Relaxed surfaces of SmNi2Ge2 (I4/mmm)

Miller indices refer to the conventional cell with roughly a = 4.1 Å, c = 9.8 Å. A slab's termination, or an adsorbate's site, needn't be the most stable one. Unless it was free, the lattice is the bulk crystal's, which may come from another functional.

A (001) slab (4 Ge, 4 Ni and 2 Sm atoms), relaxed in RPBE with the first 6 atoms held:
10
Lattice="4.1605 0 0 0 4.1605 0 0 0 24.0702" pbc="T T F"
Ge 0 0 6.545
Ni 2.08 0 7.656
Ni 0 2.08 7.656
Ge 2.08 2.08 8.835
Sm 0 0 10.135
Ge 2.08 2.08 11.435
Ni 2.08 0 12.648
Ni 0 2.08 12.648
Ge 0 0 13.957
Sm 2.08 2.08 14.744

A (001) slab with N added as an adsorbate (8 Ge, 1 N, 8 Ni and 4 Sm atoms), relaxed in RPBE with the first 12 atoms held:
21
Lattice="4.1605 4.1605 0 -4.1605 4.1605 0 0 0 24.0702" pbc="T T F"
Ge 0 0 6.545
Ge 0 4.16 6.545
Ni 0 2.08 7.656
Ni -2.08 4.16 7.656
Ni 2.08 4.16 7.656
Ni 0 6.241 7.656
Ge -2.08 2.08 8.835
Ge 2.08 2.08 8.835
Sm 0 0 10.135
Sm 0 4.16 10.135
Ge -2.08 2.08 11.435
Ge 2.08 2.08 11.435
Ni -2.257 4.16 12.568
Ni 0.001 1.993 12.655
Ni 2.136 4.16 12.653
Ni 0.001 6.328 12.655
Ge 0.023 4.16 13.698
Ge 4.089 4.16 14.093
Sm -1.969 2.282 14.93
Sm -1.969 6.039 14.93
N -0.76 4.16 15.482

A (001) slab with N added as an adsorbate (8 Ge, 1 N, 8 Ni and 4 Sm atoms), relaxed in RPBE with the first 12 atoms held:
21
Lattice="4.1605 4.1605 0 -4.1605 4.1605 0 0 0 24.0702" pbc="T T F"
Ge 0 0 6.545
Ge 0 4.16 6.545
Ni 0 2.08 7.656
Ni -2.08 4.16 7.656
Ni 2.08 4.16 7.656
Ni 0 6.241 7.656
Ge -2.08 2.08 8.835
Ge 2.08 2.08 8.835
Sm 0 0 10.135
Sm 0 4.16 10.135
Ge -2.08 2.08 11.435
Ge 2.08 2.08 11.435
Ni 0.004 2.212 12.612
Ni 1.949 4.157 12.612
Ni -2.009 4.166 12.66
Ni -0.006 6.17 12.66
Ge -4.142 4.142 13.71
Ge -0.037 4.197 14.109
Sm 2.022 2.138 14.883
Sm -1.916 1.916 14.967
N -0.354 0.354 15.532
